Relaxed structures from a DFT study of one He atom in amorphous ZrO2

They can include metastable forms, forms that only their symmetry keeps from distorting, and reference structures, such as a clean host or a free molecule. Many lattices were held, and may come from another functional. Learned potentials proposed many of the starting structures, and made any amorphous part.

A cell of the film with one added He (1 He, 72 O and 36 Zr atoms), relaxed in r2SCAN+rVV10:
109
Lattice="11.0391 -0.1077 0.1213 -0.1052 10.7822 0.0279 0.1221 0.0259 10.953" pbc="T T T"
Zr 2.404 5.245 0.245
O 8.204 1.545 0.526
Zr 7.89 3.682 0.457
O 10.99 1.473 0.623
O 5.854 2.718 0.627
O 2.536 3.331 0.614
O 6.06 0.005 0.974
O 8.949 8.232 0.969
O 0.725 5.453 1.341
Zr 5.484 6.205 1.315
Zr 10.687 7.278 1.55
O 1.918 10.089 1.526
Zr 1.674 1.451 1.632
O 9.544 3.507 1.634
Zr 7.313 9.245 1.59
O 3.848 1.217 1.709
O 7.194 5.154 1.743
Zr 4.046 9.817 1.657
O 3.446 6.186 1.757
O 5.468 8.263 1.844
Zr 9.499 1.45 2.198
Zr 5.873 1.541 2.381
O 1.358 7.712 2.424
He 4.989 4.006 2.472
O 9.557 6.08 2.698
O 8.332 10.532 2.717
O 0.113 0.601 2.908
O 1.518 3.028 2.997
Zr 10.771 4.377 3.033
O 7.601 2.286 3.052
O 10.371 8.736 3.176
O 3.429 8.743 3.342
O 7.552 8.123 3.363
O 5.399 10.375 3.384
O 5.661 6.315 3.464
Zr 2.583 6.548 3.588
Zr 1.226 9.464 3.608
Zr 7.871 6.141 3.914
O 10.123 2.623 3.975
O 3.55 4.696 4.142
O 4.853 1.914 4.15
O 0.858 5.576 4.191
Zr 5.408 8.264 4.193
O 2.182 0.724 4.277
Zr 2.985 2.779 4.501
Zr 8.999 9.475 4.524
O 6.816 4.438 4.715
O 9.364 4.861 4.836
Zr 8.243 3.006 4.902
O 1.555 7.888 5.033
O 9.053 0.798 5.112
Zr 0.246 1.385 5.069
O 3.928 6.97 5.134
O 6.87 9.576 5.272
O 0.011 10.029 5.318
Zr 5.42 0.273 5.386
O 9.162 7.47 5.377
Zr 5.09 5.248 5.536
O 6.473 6.982 5.685
Zr 10.84 6.307 5.841
O 1.523 2.875 5.898
O 6.736 1.752 6.029
O 4.457 9.237 6.113
O 4.074 3.497 6.302
O 1.668 5.754 6.649
O 8.957 2.965 6.804
Zr 2.794 7.587 6.772
O 8.856 9.602 6.83
O 4.355 0.847 7.029
Zr 7.172 8.341 7.04
Zr 8.43 0.902 7.159
O 10.692 0.951 7.19
O 0.659 7.9 7.309
O 6.295 4.502 7.432
O 4.07 5.97 7.497
Zr 2.394 4.109 7.589
Zr 5.437 2.503 7.699
O 10.124 5.507 7.65
Zr 10.717 9.634 7.655
O 6.642 10.37 7.842
Zr 8.443 4.345 8.233
O 7.686 6.681 8.232
O 5.523 8.065 8.311
O 2.745 9.083 8.301
Zr 4.624 9.921 8.396
O 7.259 2.228 8.598
O 1.157 2.988 8.636
O 3.996 3.34 8.908
Zr 5.672 6.001 8.92
O 9.808 8.291 8.93
Zr 0.158 6.692 8.998
O 9.119 0.53 9.058
O 0.519 10.589 9.187
O 1.842 5.557 9.304
O 5.204 0.947 9.444
Zr 10.836 1.72 9.509
O 9.464 3.357 9.697
O 7.223 4.729 9.856
Zr 7.25 0.622 10.052
Zr 8.379 7.535 10.113
Zr 1.961 9.71 10.279
O 7.527 9.467 10.4
O 2.539 0.988 10.513
O 9.835 6.158 10.544
Zr 4.111 2.264 10.649
O 4.559 5.411 10.562
O 0.979 7.938 10.597
O 3.984 9.454 10.567
O 6.468 7.081 10.662

A cell of the film with one added He (1 He, 72 O and 36 Zr atoms), relaxed in r2SCAN+rVV10:
109
Lattice="11.0391 -0.1077 0.1213 -0.1052 10.7822 0.0279 0.1221 0.0259 10.953" pbc="T T T"
Zr 2.404 5.237 0.238
O 8.157 1.575 0.532
Zr 7.905 3.696 0.482
O 10.968 1.444 0.617
O 2.483 3.325 0.607
O 5.799 2.829 0.744
O 6.067 0.029 0.979
O 8.923 8.213 0.979
O 0.738 5.462 1.346
Zr 5.485 6.16 1.325
Zr 10.686 7.288 1.545
O 1.921 10.093 1.519
Zr 1.67 1.451 1.618
O 9.568 3.505 1.629
Zr 7.301 9.248 1.6
O 3.842 1.223 1.709
O 3.443 6.232 1.714
Zr 4.054 9.83 1.662
O 7.228 5.171 1.774
O 5.468 8.255 1.832
Zr 9.5 1.447 2.202
Zr 5.874 1.57 2.387
O 1.353 7.718 2.426
O 9.577 6.082 2.704
O 8.334 10.534 2.716
O 0.116 0.604 2.911
O 1.513 3.025 2.988
Zr 10.786 4.375 3.036
O 7.617 2.292 3.058
O 10.368 8.746 3.167
O 3.428 8.737 3.338
O 7.551 8.13 3.375
O 5.396 10.369 3.383
O 5.671 6.313 3.464
Zr 2.589 6.55 3.564
Zr 1.225 9.466 3.609
Zr 7.887 6.144 3.911
O 10.13 2.62 3.974
O 3.617 4.672 4.041
O 4.858 1.91 4.155
O 0.888 5.563 4.193
Zr 5.405 8.261 4.193
O 2.189 0.721 4.28
Zr 2.996 2.787 4.473
Zr 8.998 9.472 4.527
O 6.84 4.445 4.725
O 9.386 4.858 4.835
Zr 8.256 3.004 4.905
O 1.557 7.884 5.029
O 9.056 0.796 5.112
Zr 0.256 1.383 5.068
O 3.92 6.944 5.124
O 6.862 9.58 5.284
O 0.01 10.024 5.319
Zr 5.411 0.265 5.384
O 9.178 7.465 5.367
Zr 5.1 5.239 5.512
O 6.468 6.984 5.689
Zr 10.851 6.299 5.838
O 1.53 2.884 5.877
O 6.737 1.743 6.029
O 4.445 9.223 6.095
O 4.074 3.508 6.276
O 1.675 5.76 6.646
O 8.968 2.96 6.806
Zr 2.801 7.6 6.763
O 8.845 9.596 6.829
O 4.361 0.838 7.041
Zr 7.153 8.338 7.053
Zr 8.431 0.899 7.156
O 10.69 0.944 7.188
O 0.663 7.903 7.316
O 6.297 4.492 7.439
O 4.069 5.973 7.508
Zr 2.391 4.106 7.573
Zr 5.443 2.498 7.698
O 10.124 5.51 7.652
Zr 10.706 9.625 7.654
O 6.642 10.373 7.869
Zr 8.455 4.331 8.241
O 7.666 6.671 8.239
O 5.507 8.067 8.32
O 2.748 9.105 8.298
Zr 4.623 9.938 8.424
O 7.269 2.228 8.594
O 1.152 2.982 8.609
O 3.978 3.328 8.88
Zr 5.668 5.966 8.926
O 9.783 8.282 8.929
Zr 0.153 6.698 9.006
O 9.122 0.523 9.061
O 0.512 10.589 9.178
O 1.818 5.536 9.308
O 5.22 0.996 9.468
Zr 10.844 1.719 9.5
O 9.478 3.353 9.702
O 7.239 4.717 9.867
He 3.48 7.33 9.942
Zr 7.26 0.605 10.042
Zr 8.359 7.52 10.119
Zr 1.957 9.751 10.278
O 7.51 9.448 10.408
O 2.532 1.024 10.504
O 4.594 5.262 10.598
O 9.83 6.157 10.552
O 0.97 7.963 10.588
O 3.995 9.535 10.559
Zr 4.119 2.327 10.666
O 6.43 7.048 10.655

A cell of the film with one added He (1 He, 72 O and 36 Zr atoms), relaxed in r2SCAN+rVV10:
109
Lattice="11.0391 -0.1077 0.1213 -0.1052 10.7822 0.0279 0.1221 0.0259 10.953" pbc="T T T"
Zr 2.411 5.24 0.256
Zr 7.901 3.696 0.508
O 10.986 1.451 0.641
O 8.162 1.581 0.559
O 2.518 3.323 0.619
O 5.788 2.841 0.779
O 6.079 0.028 1.012
O 8.956 8.23 1.003
Zr 5.489 6.18 1.339
O 0.739 5.46 1.361
O 1.934 10.076 1.548
Zr 10.705 7.285 1.571
Zr 7.317 9.245 1.633
O 3.851 1.21 1.746
Zr 1.681 1.435 1.656
O 9.569 3.509 1.654
Zr 4.066 9.818 1.695
O 7.232 5.179 1.804
O 3.455 6.192 1.763
O 5.484 8.249 1.864
Zr 9.507 1.453 2.222
Zr 5.881 1.569 2.417
O 1.373 7.707 2.449
O 9.585 6.084 2.723
O 8.35 10.532 2.743
O 0.114 0.597 2.93
O 1.524 3.026 3.006
O 7.626 2.288 3.082
Zr 10.794 4.379 3.054
O 10.387 8.728 3.211
O 7.57 8.121 3.401
O 3.445 8.726 3.367
O 5.418 10.357 3.417
O 5.677 6.31 3.485
Zr 2.603 6.539 3.599
Zr 1.245 9.457 3.635
Zr 7.878 6.126 3.905
O 10.141 2.626 3.994
O 3.625 4.664 4.083
O 4.873 1.896 4.191
O 0.891 5.563 4.217
Zr 5.422 8.252 4.228
O 2.197 0.724 4.257
Zr 3.011 2.779 4.492
Zr 9.02 9.482 4.551
O 6.838 4.428 4.731
Zr 8.267 3.005 4.932
O 9.383 4.868 4.852
O 9.069 0.807 5.132
Zr 0.262 1.391 5.079
O 1.569 7.881 5.056
O 3.939 6.937 5.151
O 6.881 9.558 5.32
O 0.032 10.036 5.338
Zr 5.446 0.252 5.418
O 9.168 7.484 5.448
Zr 5.116 5.228 5.543
O 6.492 6.966 5.712
O 1.548 2.869 5.897
Zr 10.859 6.307 5.86
O 6.761 1.74 6.058
O 4.435 9.226 6.124
O 4.086 3.491 6.312
O 1.684 5.751 6.666
O 8.976 2.977 6.833
Zr 2.822 7.585 6.792
O 8.882 9.626 6.834
He 2.086 0.226 6.904
O 4.416 0.821 7.085
Zr 7.26 8.296 7.061
Zr 8.456 0.908 7.19
O 10.691 0.961 7.212
O 0.692 7.913 7.345
O 6.313 4.486 7.448
O 4.087 5.962 7.519
Zr 2.414 4.107 7.601
Zr 5.464 2.495 7.73
O 10.151 5.505 7.669
Zr 10.733 9.637 7.673
O 6.694 10.347 7.902
Zr 8.461 4.342 8.272
O 7.717 6.622 8.27
O 5.586 8.045 8.318
O 2.81 9.034 8.359
Zr 4.681 9.894 8.445
O 7.286 2.217 8.622
O 1.188 2.971 8.64
O 4.017 3.334 8.93
Zr 5.685 5.978 8.936
O 9.781 8.286 8.917
Zr 0.169 6.693 9.015
O 9.149 0.519 9.098
O 0.551 10.579 9.199
O 1.841 5.55 9.319
O 5.241 0.957 9.5
Zr 10.86 1.718 9.527
O 9.49 3.355 9.728
O 7.211 4.684 9.893
Zr 7.279 0.599 10.069
Zr 8.386 7.533 10.148
Zr 1.993 9.702 10.297
O 7.529 9.452 10.448
O 2.558 0.982 10.54
O 4.557 5.411 10.573
O 9.845 6.16 10.566
O 0.981 7.944 10.613
O 4.023 9.459 10.602
Zr 4.122 2.274 10.689
O 6.484 7.05 10.686

A cell of the film with one added He (1 He, 72 O and 36 Zr atoms), relaxed in r2SCAN+rVV10:
109
Lattice="11.0391 -0.1077 0.1213 -0.1052 10.7822 0.0279 0.1221 0.0259 10.953" pbc="T T T"
Zr 2.402 5.2 0.235
O 2.475 3.274 0.543
Zr 7.866 3.717 0.454
O 10.936 1.47 0.635
O 8.023 1.61 0.58
O 5.703 2.848 0.681
O 5.971 -0.017 0.876
O 8.85 8.104 1.073
O 0.697 5.489 1.284
Zr 5.426 6.243 1.289
O 9.513 3.537 1.638
Zr 10.678 7.308 1.57
Zr 7.269 9.263 1.632
O 1.823 10.117 1.625
O 3.816 1.199 1.708
Zr 1.637 1.434 1.666
Zr 3.963 9.8 1.732
O 7.171 5.233 1.767
O 3.416 6.125 1.777
O 5.461 8.253 1.897
Zr 9.457 1.495 2.216
Zr 5.902 1.567 2.261
O 1.361 7.711 2.449
O 9.571 6.084 2.707
O 8.312 10.558 2.712
O 0.046 0.641 2.95
O 1.529 3.067 2.974
Zr 10.794 4.411 3
O 7.584 2.3 3.084
O 10.364 8.739 3.221
O 5.487 10.366 3.335
O 7.56 8.138 3.419
O 3.417 8.744 3.42
O 5.606 6.331 3.469
Zr 2.603 6.569 3.618
Zr 1.218 9.472 3.65
Zr 7.799 6.111 3.796
O 10.136 2.698 3.972
O 4.889 1.958 4.055
O 3.58 4.71 4.111
O 2.178 0.768 4.213
O 0.867 5.583 4.191
Zr 5.439 8.278 4.251
Zr 3.015 2.797 4.454
Zr 8.998 9.551 4.529
O 6.788 4.426 4.661
O 9.324 4.94 4.843
Zr 8.262 3.057 4.909
O 9.06 0.886 5.083
Zr 0.248 1.438 5.063
O 1.524 7.877 5.086
Zr 5.514 0.366 5.248
O 3.936 6.986 5.207
O 6.885 9.581 5.329
O 0.047 10.085 5.34
Zr 5.112 5.252 5.517
O 9.177 7.591 5.556
O 6.559 6.951 5.656
Zr 10.798 6.317 5.827
O 1.551 2.901 5.876
O 6.768 1.796 6.028
O 4.452 9.364 6.021
O 4.073 3.507 6.273
O 1.6 5.762 6.681
O 8.879 9.77 6.74
O 8.949 3.033 6.821
Zr 2.749 7.526 6.831
O 4.41 0.902 6.89
Zr 7.466 8.23 7.035
Zr 8.451 0.978 7.174
O 10.688 1.014 7.186
O 6.262 4.505 7.401
O 0.676 7.947 7.413
O 3.997 5.915 7.529
Zr 2.39 4.104 7.565
O 10.101 5.505 7.628
Zr 10.698 9.664 7.632
Zr 5.419 2.534 7.686
O 6.764 10.345 7.962
O 5.602 8.02 8.058
Zr 4.691 9.921 8.052
Zr 8.399 4.375 8.272
O 7.679 6.54 8.272
O 2.864 9.031 8.366
O 7.221 2.248 8.612
O 1.163 3.004 8.638
O 9.526 8.279 8.672
O 3.97 3.322 8.908
Zr 5.645 6.028 8.877
Zr 0.111 6.65 8.98
O 9.122 0.613 9.082
O 0.503 10.589 9.141
O 1.794 5.586 9.32
O 5.129 0.881 9.366
Zr 10.847 1.722 9.516
O 9.428 3.378 9.736
O 7.111 4.698 9.883
Zr 7.208 0.584 10.002
He 5.623 9.282 9.966
Zr 8.349 7.576 10.142
Zr 1.952 9.653 10.295
O 2.508 0.894 10.538
O 4.502 5.505 10.525
O 9.76 6.149 10.491
O 7.756 9.546 10.521
Zr 4.063 2.184 10.628
O 6.422 7.159 10.612
O 0.754 8.021 10.559
O 3.742 9.069 10.903

A cell of the film with one added He (1 He, 72 O and 36 Zr atoms), relaxed in r2SCAN+rVV10:
109
Lattice="11.2034 0.2248 0.1488 0.2225 10.8164 -0.2101 0.1479 -0.2102 11.0925" pbc="T T T"
Zr 3.07 7.935 0.086
O 1.185 3.802 0.334
O 2.585 1.551 0.387
Zr 0.262 2.051 0.525
Zr 3.283 3.732 0.509
O 5.287 4.513 0.451
O 9.253 0.968 0.746
Zr 0.666 5.751 0.693
O 6.861 7.383 0.693
O 6.824 9.996 0.737
He 5.102 1.251 0.781
Zr 8.427 3.247 0.901
O 9.695 5.452 0.861
O 10.806 9.927 1.431
O 2.719 5.452 1.456
O 1.593 7.654 1.618
O 4.389 7.553 1.724
Zr 5.813 5.884 1.761
O 9.136 7.837 1.898
O 10.077 2.904 2.061
O 7.537 4.668 2.1
Zr 3.169 1.027 2.345
O 0.839 1.109 2.386
O 3.733 3.03 2.389
Zr 7.337 8.832 2.356
Zr 9.682 0.8 2.749
O 7.763 1.845 2.71
O 11.189 6.225 2.798
Zr 11.075 8.479 2.805
O 2.904 10.011 2.812
Zr 9.011 5.929 2.875
Zr 2.854 6.775 3.144
O 5.032 0.453 3.222
O 7.113 6.851 3.221
O 4.718 5.527 3.45
O 8.423 10.263 3.399
O 10.941 10.171 3.933
O 6.173 8.895 4.099
Zr 4.322 9.777 4.234
Zr 6.736 1.24 4.266
O 2.693 1.688 4.273
O 2.149 5.127 4.258
O 1.281 7.687 4.298
O 9.801 7.726 4.38
Zr 0.917 0.597 4.49
Zr 3.662 3.691 4.509
O 9.692 4.936 4.528
O 10.267 1.798 4.571
O 3.886 7.791 4.632
O 5.476 2.833 4.777
Zr 0.25 5.825 4.843
Zr 5.745 6.857 4.906
O 7.818 2.657 5.434
Zr 9.262 9.506 5.44
O 2.517 10.106 5.381
O 7.205 5.637 5.628
Zr 9.697 3.301 5.796
O 4.654 5.137 5.947
O 4.796 0.232 5.971
O 7.481 0.059 6.06
O 0.294 4.126 6.054
O 0.987 1.471 6.327
Zr 6.421 3.894 6.367
O 3.247 2.907 6.468
Zr 1.432 8.626 6.524
O 10.901 10.208 6.486
O 0.425 6.781 6.592
O 8.523 8.196 6.681
Zr 2.97 0.88 6.882
O 5.748 7.419 6.9
O 8.471 4.415 7.313
Zr 1.56 3.491 7.54
Zr 7.845 6.553 7.497
Zr 6.098 0.311 7.593
O 2.794 7.697 7.615
O 10.177 2.554 7.762
O 2.519 5.211 7.832
Zr 4.269 6.283 7.847
O 1.98 10.279 7.805
O 6.358 2.266 7.892
O 5.993 4.949 8.205
Zr 11.112 0.795 8.257
O 4.186 0.346 8.483
O 0.305 8.462 8.458
O 1.832 1.815 8.648
Zr 0.832 6.487 8.65
O 9.608 6.253 8.819
Zr 9.619 4.12 9.042
O 0.366 4.468 8.989
O 6.807 10.053 9.029
O 9.476 0.044 9.245
O 7.323 7.227 9.29
Zr 6.087 3.503 9.677
O 4.148 3.161 9.758
O 4.675 7.072 9.787
Zr 2.68 -0.084 9.897
O 0.52 0.332 10.192
O 7.974 4.476 10.279
O 2.145 6.245 10.258
Zr 6.136 8.506 10.301
Zr 10.983 9.464 10.433
O 10.094 2.831 10.542
O 8.999 8.869 10.548
O 1.922 9.081 10.494
Zr 7.975 0.067 10.609
O 7.185 1.98 10.709
Zr 8.913 6.834 10.734
O 4.353 9.529 10.657
O 11.022 7.252 10.786

A cell of the film with one added He (1 He, 72 O and 36 Zr atoms), relaxed in r2SCAN+rVV10:
109
Lattice="11.2034 0.2248 0.1488 0.2225 10.8164 -0.2101 0.1479 -0.2102 11.0925" pbc="T T T"
Zr 3.046 7.949 0.087
O 1.161 3.795 0.333
O 2.607 1.554 0.376
O 5.249 4.543 0.436
Zr 0.231 2.048 0.515
Zr 3.262 3.734 0.505
O 9.223 0.96 0.741
Zr 0.648 5.751 0.695
O 6.841 7.388 0.694
O 6.79 10.002 0.735
Zr 8.389 3.241 0.9
O 9.673 5.454 0.86
O 10.779 9.922 1.427
O 2.674 5.436 1.486
O 1.573 7.66 1.619
O 4.364 7.551 1.719
Zr 5.793 5.89 1.76
O 9.116 7.836 1.899
O 10.042 2.897 2.046
O 7.51 4.67 2.097
Zr 3.171 1.03 2.331
O 0.812 1.09 2.355
O 3.733 3.033 2.379
Zr 7.32 8.837 2.354
Zr 9.663 0.8 2.745
O 7.747 1.847 2.718
O 11.174 6.229 2.801
Zr 11.054 8.482 2.803
O 2.884 10.021 2.811
Zr 8.991 5.929 2.875
Zr 2.832 6.783 3.149
O 5.019 0.459 3.195
He 0.739 3.481 3.238
O 7.096 6.856 3.221
O 8.406 10.263 3.397
O 4.702 5.532 3.451
O 10.922 10.174 3.931
O 6.157 8.903 4.094
Zr 4.306 9.784 4.227
Zr 6.717 1.243 4.268
O 2.672 1.701 4.252
O 2.157 5.171 4.308
O 1.259 7.702 4.303
O 9.783 7.725 4.383
Zr 0.908 0.596 4.471
Zr 3.653 3.705 4.507
O 9.676 4.936 4.525
O 10.26 1.806 4.557
O 3.873 7.803 4.63
O 5.463 2.839 4.779
Zr 0.231 5.84 4.851
Zr 5.729 6.861 4.906
O 7.805 2.652 5.44
Zr 9.245 9.505 5.438
O 2.503 10.112 5.376
O 7.19 5.64 5.626
Zr 9.684 3.301 5.792
O 4.644 5.139 5.949
O 4.781 0.248 5.955
O 7.463 0.057 6.057
O 0.275 4.134 6.053
O 0.967 1.47 6.313
Zr 6.41 3.898 6.37
O 3.225 2.913 6.459
Zr 1.416 8.631 6.526
O 10.877 10.205 6.487
O 0.402 6.788 6.6
O 8.507 8.198 6.684
Zr 2.947 0.885 6.873
O 5.733 7.422 6.9
O 8.457 4.419 7.31
Zr 1.542 3.497 7.536
Zr 7.827 6.556 7.498
Zr 6.08 0.309 7.588
O 2.781 7.702 7.61
O 10.162 2.558 7.759
O 2.499 5.218 7.837
Zr 4.251 6.285 7.847
O 1.958 10.283 7.799
O 6.345 2.262 7.897
O 5.974 4.946 8.205
Zr 11.087 0.794 8.252
O 4.166 0.34 8.469
O 1.815 1.818 8.637
O 11.49 8.691 8.611
Zr 0.81 6.49 8.658
O 9.587 6.255 8.824
Zr 9.598 4.12 9.043
O 0.347 4.469 8.992
O 6.785 10.047 9.021
O 9.449 0.052 9.247
O 7.302 7.222 9.293
O 4.113 3.174 9.746
Zr 6.054 3.496 9.678
O 4.649 7.082 9.782
Zr 2.667 -0.081 9.89
O 0.503 0.336 10.186
O 7.946 4.453 10.276
O 2.128 6.245 10.267
Zr 6.114 8.506 10.298
Zr 10.955 9.473 10.431
O 10.057 2.822 10.536
O 1.9 9.09 10.492
Zr 7.935 0.069 10.617
O 8.971 8.873 10.551
Zr 8.895 6.841 10.737
O 4.333 9.536 10.658
O 7.109 1.966 10.753
O 11.003 7.257 10.788

A cell of the film with one added He (1 He, 72 O and 36 Zr atoms), relaxed in r2SCAN+rVV10:
109
Lattice="11.2034 0.2248 0.1488 0.2225 10.8164 -0.2101 0.1479 -0.2102 11.0925" pbc="T T T"
Zr 3.094 7.957 0.081
O 1.226 3.796 0.324
O 2.651 1.546 0.395
O 5.295 4.536 0.433
Zr 0.294 2.059 0.53
Zr 3.321 3.719 0.517
Zr 0.708 5.758 0.657
O 6.892 7.402 0.687
O 6.841 10 0.739
O 9.24 0.975 0.758
O 9.779 5.471 0.785
Zr 8.45 3.223 0.854
O 10.83 9.939 1.421
O 2.746 5.442 1.46
O 1.626 7.655 1.605
Zr 5.833 5.909 1.732
O 4.416 7.559 1.718
O 7.603 4.744 1.916
O 9.169 7.835 1.879
O 10.096 2.921 2.044
Zr 3.224 1.018 2.346
O 0.863 1.119 2.38
O 3.802 3.019 2.395
Zr 7.363 8.826 2.353
Zr 9.697 0.814 2.752
O 7.789 1.871 2.76
Zr 9.066 5.924 2.813
O 11.223 6.222 2.774
Zr 11.108 8.487 2.789
O 2.929 10.007 2.801
Zr 2.876 6.756 3.135
O 5.069 0.43 3.206
O 7.156 6.818 3.22
O 4.76 5.514 3.439
O 8.447 10.258 3.393
He 6.985 4.151 3.889
O 10.967 10.177 3.923
O 6.198 8.871 4.086
Zr 4.341 9.751 4.225
Zr 6.756 1.213 4.293
O 2.728 1.681 4.27
O 2.172 5.118 4.259
O 1.308 7.682 4.278
O 9.838 7.73 4.365
Zr 0.942 0.605 4.476
Zr 3.698 3.685 4.517
O 9.691 4.935 4.498
O 10.292 1.81 4.564
O 3.911 7.772 4.63
Zr 0.265 5.83 4.828
O 5.462 2.748 4.87
Zr 5.777 6.84 4.903
Zr 9.294 9.5 5.432
O 2.533 10.102 5.366
O 7.838 2.626 5.485
O 7.222 5.648 5.681
Zr 9.711 3.312 5.788
O 7.722 10.851 5.848
O 4.687 5.118 5.939
O 4.814 0.19 5.968
O 0.302 4.141 6.045
O 1.012 1.471 6.316
Zr 6.439 3.878 6.404
O 3.252 2.908 6.471
Zr 1.451 8.635 6.516
O 10.921 10.215 6.479
O 0.441 6.791 6.574
O 8.556 8.195 6.68
Zr 2.992 0.88 6.865
O 5.75 7.422 6.9
O 8.501 4.413 7.319
Zr 1.568 3.491 7.533
Zr 7.878 6.557 7.501
Zr 6.115 0.293 7.591
O 2.795 7.689 7.625
O 10.231 2.572 7.755
O 2.542 5.21 7.812
Zr 4.29 6.285 7.849
O 2.007 10.286 7.795
O 6.383 2.246 7.911
O 5.994 4.931 8.219
Zr 11.138 0.802 8.257
O 0.324 8.478 8.44
O 4.209 0.349 8.472
O 1.852 1.816 8.642
Zr 0.874 6.505 8.632
O 9.635 6.262 8.812
Zr 9.658 4.127 9.038
O 0.405 4.489 8.998
O 6.831 10.038 9.018
O 9.501 0.06 9.252
O 7.345 7.217 9.295
Zr 6.094 3.478 9.685
O 4.156 3.141 9.761
O 4.699 7.085 9.782
Zr 2.713 -0.069 9.891
O 0.552 0.342 10.197
O 7.999 4.418 10.241
O 2.189 6.256 10.245
Zr 6.158 8.507 10.298
Zr 11.011 9.475 10.421
O 10.123 2.806 10.521
O 9.022 8.88 10.543
O 1.951 9.092 10.475
Zr 7.981 0.061 10.612
Zr 8.954 6.853 10.72
O 4.381 9.541 10.658
O 7.144 1.949 10.757
O 11.066 7.284 10.764
